Relaxed structures: ScSnSe2I

In ScSnSe2I, every Sn atom was replaced by Ge or Pb. Each began in the structure of ScSnSe2I, and the atoms and the lattice relaxed within its symmetry.

ScSnSe2I (I-4m2), relaxed in PBEsol (GPAW):
{"group": "I-4m2", "cell": {"a": 4.409, "c": 16.681}, "sites": [["I", "2c", 0, 0.5, 0.25], ["Sc", "2b", 0, 0, 0.5], ["Se", "4f", 0, 0.5, 0.5788], ["Sn", "2d", 0, 0.5, 0.75]]}

ScPbSe2I (I-4m2), held on the lattice of ScSnSe2I, relaxed in PBEsol (GPAW):
{"group": "I-4m2", "cell": {"a": 4.41, "c": 16.681}, "sites": [["I", "2c", 0, 0.5, 0.25], ["Pb", "2d", 0, 0.5, 0.75], ["Sc", "2b", 0, 0, 0.5], ["Se", "4f", 0, 0.5, 0.5766]]}
